Relaxed structures: Fm-3m Ca(110) on Im-3 IrSb3(110)

6 cells of Ca(110) on 2 of IrSb3(110), with [1-1-1] along [001]; the film is strained by −3.4% and −3.4% in the plane and +1.8% along its normal. The learned potential PET-MAD placed the film on the substrate, for up to three pairs of terminations. DFT then relaxed up to 6 Å on each side of the interface, with the rest of the substrate held and the rest of the film rigid, and the same atoms of each slab alone.

The interface (Ca36Ir32Sb96), relaxed in r2SCAN+rVV10:
164
Lattice="5.3639 7.5857 0 -10.7278 7.5857 0 0 0 50.4" pbc="T T F"
Ir -6.73 7.704 7.054
Ir 1.316 7.704 7.054
Sb -3.434 4.264 7.741
Sb -8.097 9.713 7.676
Sb -0.051 9.713 7.676
Sb -6.116 11.849 7.741
Sb -7.981 5.656 7.834
Sb 0.064 5.656 7.834
Sb -1.155 2.585 9.032
Sb -3.837 10.17 9.032
Sb -5.291 7.733 9.071
Sb 2.755 7.733 9.071
Sb -9.662 6.848 9.883
Sb -1.616 6.848 9.883
Ir 1.307 1.918 9.965
Sb -6.34 4.518 10.011
Sb 1.706 4.518 10.011
Ir -3.982 5.663 9.983
Ir -1.374 9.504 9.965
Ir -6.664 13.248 9.983
Sb -2.787 3.674 11.141
Sb -7.116 8.934 11.068
Sb 0.93 8.934 11.068
Sb -5.469 11.26 11.141
Sb 0.048 5.654 12.041
Sb -2.634 13.24 12.041
Sb 0.039 1.798 12.287
Sb 3.682 6.95 12.287
Sb -4.364 6.95 12.287
Sb -2.643 9.383 12.287
Ir -1.341 3.793 13.293
Ir -6.705 7.586 13.293
Ir 1.341 7.586 13.293
Ir -4.023 11.378 13.293
Sb -2.721 5.788 14.3
Sb -9.046 8.221 14.3
Sb -1 8.221 14.3
Sb -5.403 13.374 14.3
Sb -2.721 1.924 14.518
Sb -5.403 9.509 14.518
Sb 0.039 3.919 15.524
Sb -6.364 6.243 15.524
Sb 1.682 6.243 15.524
Sb -2.643 11.505 15.524
Sb -4.364 3.086 16.531
Sb -7.046 10.671 16.531
Sb -1 0.707 16.625
Ir 1.341 1.896 16.578
Ir -4.023 5.689 16.578
Ir 4.023 5.689 16.578
Sb -3.682 8.293 16.625
Ir -1.341 9.482 16.578
Sb -1.682 5.136 17.632
Sb -8.085 7.46 17.632
Sb -0.039 7.46 17.632
Sb -4.364 12.721 17.632
Sb -2.643 1.869 18.638
Sb -5.325 9.455 18.638
Sb 1 3.157 18.856
Sb -5.325 5.591 18.856
Sb 2.721 5.591 18.856
Sb -1.682 10.743 18.856
Ir -1.341 3.793 19.863
Ir -6.705 7.586 19.863
Ir 1.341 7.586 19.863
Ir -4.023 11.378 19.863
Sb -3.682 4.429 20.869
Sb -8.084 9.581 20.869
Sb -0.039 9.581 20.869
Sb -6.364 12.014 20.869
Sb -8.085 5.717 21.087
Sb -0.039 5.717 21.087
Sb -1 2.45 22.094
Sb -5.325 7.712 22.094
Sb 2.721 7.712 22.094
Sb -3.682 10.036 22.094
Ir 1.341 1.896 23.147
Ir -4.023 5.689 23.147
Ir 4.023 5.689 23.147
Sb -9.728 6.879 23.1
Sb -1.682 6.879 23.1
Ir -1.341 9.482 23.147
Sb -6.364 4.5 23.195
Sb 1.682 4.5 23.195
Sb -2.721 3.667 24.201
Sb -7.046 8.928 24.201
Sb 1 8.928 24.201
Sb -5.403 11.252 24.201
Sb -8.007 5.662 25.207
Sb 0.039 5.662 25.207
Sb 0.039 1.798 25.426
Sb 3.682 6.95 25.426
Sb -4.364 6.95 25.426
Sb -2.643 9.383 25.426
Ir -1.341 3.793 26.432
Ir -6.705 7.586 26.432
Ir 1.341 7.586 26.432
Ir -4.023 11.378 26.432
Sb -2.713 5.81 27.386
Sb -0.992 8.219 27.439
Sb -9.052 8.213 27.512
Sb -5.4 13.365 27.515
Sb 2.589 9.544 27.603
Sb -5.5 9.577 27.659
Sb 0.166 3.859 28.545
Sb 1.824 6.161 28.601
Sb -6.337 6.242 28.68
Sb -2.589 11.487 28.652
Sb -4.397 3.18 29.573
Sb -3.721 8.347 29.646
Ir -3.961 5.743 29.663
Sb 4.244 8.322 29.696
Ir -1.284 9.464 29.706
Ir 1.253 1.889 29.825
Sb -7.093 10.65 29.849
Ir -6.657 13.234 29.847
Sb -1.517 5.238 30.389
Sb 0.219 7.484 30.592
Sb -8.106 7.419 30.808
Sb -4.248 12.527 30.829
Sb -2.791 2.051 31.782
Sb -5.271 9.15 31.967
Sb 0.462 3.303 32.133
Sb -4.363 5.337 32.364
Ca -2.354 7.558 32.379
Sb -0.742 10.286 32.367
Sb 2.944 5.293 32.468
Ir -3.247 10.655 32.491
Ca 5.078 7.681 32.55
Ir -1.891 4.305 32.724
Ca -7.32 5.608 33.202
Ca -7.947 9.564 33.239
Ca 0.994 7.619 33.555
Ca -5.182 11.697 34.005
Ca -3.743 3.493 34.87
Ca -0.092 4.348 35.018
Ca -5.188 8.015 35.044
Ca -2.094 10.015 35.22
Ca 3.351 5.996 35.652
Ca -9.116 7.167 35.905
Ca -2.629 6.451 37.292
Ca -1.084 1.607 37.432
Ca 0.727 7.925 37.416
Ca -8.024 10.302 37.385
Ca -6.281 5.255 37.477
Ca -4.559 11.548 37.644
Ca -3.638 3.388 39.475
Ca -0.062 4.652 39.475
Ca 3.514 5.916 39.475
Ca -9.002 7.181 39.475
Ca -5.426 8.445 39.475
Ca -1.85 9.709 39.475
Ca -0.96 1.489 41.432
Ca -6.324 5.282 41.432
Ca -2.748 6.546 41.432
Ca 0.828 7.81 41.432
Ca -8.112 10.339 41.432
Ca -4.536 11.603 41.432
Ca -3.643 3.386 43.402
Ca -0.067 4.65 43.402
Ca 3.508 5.915 43.402
Ca -9.007 7.179 43.402
Ca -5.431 8.443 43.402
Ca -1.856 9.707 43.402

The strained slab of Fm-3m Ca(110) alone (Ca36), relaxed in r2SCAN+rVV10:
36
Lattice="5.3639 7.5857 0 -10.7278 7.5857 0 0 0 23.04" pbc="T T F"
Ca -0.939 1.504 6.603
Ca -6.303 5.297 6.603
Ca -2.727 6.561 6.603
Ca 0.849 7.826 6.603
Ca -8.091 10.354 6.603
Ca -4.514 11.619 6.603
Ca -3.622 3.404 8.562
Ca -0.046 4.668 8.562
Ca 3.53 5.933 8.562
Ca -8.986 7.197 8.562
Ca -5.41 8.461 8.562
Ca -1.834 9.726 8.562
Ca -0.942 1.513 10.5
Ca -6.306 5.305 10.5
Ca -2.73 6.57 10.5
Ca 0.846 7.834 10.5
Ca -8.094 10.363 10.5
Ca -4.518 11.627 10.5
Ca -3.63 3.408 12.51
Ca -0.054 4.673 12.51
Ca 3.522 5.937 12.51
Ca -8.994 7.201 12.51
Ca -5.418 8.466 12.51
Ca -1.842 9.73 12.51
Ca -0.951 1.51 14.467
Ca -6.315 5.302 14.467
Ca -2.739 6.567 14.467
Ca 0.837 7.831 14.467
Ca -8.103 10.359 14.467
Ca -4.527 11.624 14.467
Ca -3.635 3.407 16.437
Ca -0.059 4.671 16.437
Ca 3.517 5.935 16.437
Ca -8.999 7.199 16.437
Ca -5.423 8.464 16.437
Ca -1.847 9.728 16.437
